Relaxed structures: β-Al0.25In0.5Ga1.25O3/β-In0.25Ga1.75O3 on β-Al0.25In0.5Ga1.25O3(001)

Each layer is strained to the substrate's lattice, and an alloy is one ordered cell. In a superlattice, the layers' middles were held while the interfaces relaxed.

Bulk beta-In0.25Ga1.75O3, strained in its (001) plane (In0.25Ga1.75O3), relaxed in r2SCAN:
{"group": "Pm", "cell": {"a": 5.838, "b": 3.117, "c": 12.558, "beta": 103.4}, "sites": [["Ga", "1a", 0.2942, 0, 0.0912], ["Ga", "1a", 0.6586, 0, 0.3372], ["Ga", "1a", 0.7004, 0, 0.9181], ["Ga", "1b", 0.1483, 0.5, 0.8498], ["Ga", "1b", 0.2043, 0.5, 0.3997], ["Ga", "1b", 0.7986, 0.5, 0.5812], ["Ga", "1b", 0.8429, 0.5, 0.158], ["In", "1a", 0.3413, 0, 0.6577], ["O", "1a", 0.0506, 0, 0.1623], ["O", "1a", 0.2377, 0, 0.4813], ["O", "1a", 0.3867, 0, 0.8377], ["O", "1a", 0.6078, 0, 0.1731], ["O", "1a", 0.7685, 0, 0.4984], ["O", "1a", 0.9462, 0, 0.8484], ["O", "1b", 0.094, 0.5, 0.679], ["O", "1b", 0.2584, 0.5, 0.0093], ["O", "1b", 0.4547, 0.5, 0.3343], ["O", "1b", 0.5798, 0.5, 0.6625], ["O", "1b", 0.7369, 0.5, 0], ["O", "1b", 0.8901, 0.5, 0.3209]]}

A superlattice of the two layers (3 Al, 30 Ga, 7 In and 60 O atoms), relaxed in r2SCAN:
100
Lattice="12.562 0 0 0 3.117 0 5.8664 0 28.5926" pbc="T T T"
O 8.177 1.558 0.507
O 1.791 0 0.668
Ga 4.781 1.558 1.086
Ga 11.261 0 1.257
O 5.709 0 1.46
O 12.229 1.558 1.485
Al 1.495 1.558 1.765
In 7.863 0 1.85
O 3.365 1.558 2.311
O 9.945 0 2.591
O 1.3 0 3.137
O 7.821 1.558 3.381
In 3.366 0 3.852
Ga 9.771 1.558 4.042
O 5.466 0 4.284
O 11.679 1.558 4.302
Ga 12.642 0 4.574
Ga 6.416 1.558 4.596
O 9.466 0 5.194
O 2.929 1.558 5.178
O 6.951 1.558 6.317
O 13.01 0 6.396
Ga 3.473 1.558 6.901
Ga 9.931 0 6.993
O 4.424 0 7.225
O 10.895 1.558 7.233
Al 12.726 1.558 7.493
In 6.567 0 7.64
O 2.038 1.558 8.085
O 8.644 0 8.365
O 12.535 0 8.885
O 6.509 1.558 9.156
In 2.03 0 9.616
Ga 8.467 1.558 9.805
O 4.144 0 10.038
O 10.366 1.558 10.074
Ga 11.333 0 10.348
Ga 5.094 1.558 10.357
O 14.147 1.558 10.945
O 8.17 0 10.967
O 5.653 1.558 12.068
O 11.722 0 12.178
Ga 14.67 1.558 12.69
Ga 8.635 0 12.764
O 3.089 0 12.929
O 9.612 1.558 13.036
Al 11.465 1.558 13.288
In 5.212 0 13.377
O 13.293 1.558 13.951
O 7.309 0 14.115
O 11.317 0 14.696
O 5.097 1.558 14.889
Ga 13.197 0 15.377
Ga 7.122 1.558 15.534
O 15.168 0 15.671
O 9.049 1.558 15.821
Ga 3.58 1.558 15.993
Ga 10.018 0 16.065
O 12.916 1.558 16.536
O 6.818 0 16.676
O 4.198 1.558 17.695
O 10.473 0 17.863
Ga 13.337 1.558 18.333
Ga 7.265 0 18.468
O 14.302 0 18.621
O 8.229 1.558 18.732
In 16.419 0 19.035
Ga 10.143 1.558 19.028
O 12.033 1.558 19.685
O 5.935 0 19.799
O 9.992 0 20.448
O 16.321 1.558 20.56
Ga 11.9 0 21.091
Ga 5.746 1.558 21.221
O 13.855 0 21.382
O 7.682 1.558 21.501
Ga 14.823 1.558 21.682
Ga 8.648 0 21.763
O 11.59 1.558 22.232
O 5.455 0 22.36
O 15.436 1.558 23.385
O 9.113 0 23.55
Ga 11.982 1.558 24.025
Ga 5.902 0 24.152
O 12.94 0 24.308
O 6.869 1.558 24.405
In 15.062 0 24.717
Ga 8.776 1.558 24.706
O 10.671 1.558 25.36
O 17.135 0 25.478
O 8.632 0 26.135
O 14.959 1.558 26.251
Ga 10.544 0 26.751
Ga 16.949 1.558 26.912
O 12.496 0 27.08
O 6.321 1.558 27.163
Ga 13.468 1.558 27.38
Ga 7.28 0 27.457
O 10.245 1.558 27.9
O 16.658 0 28.053
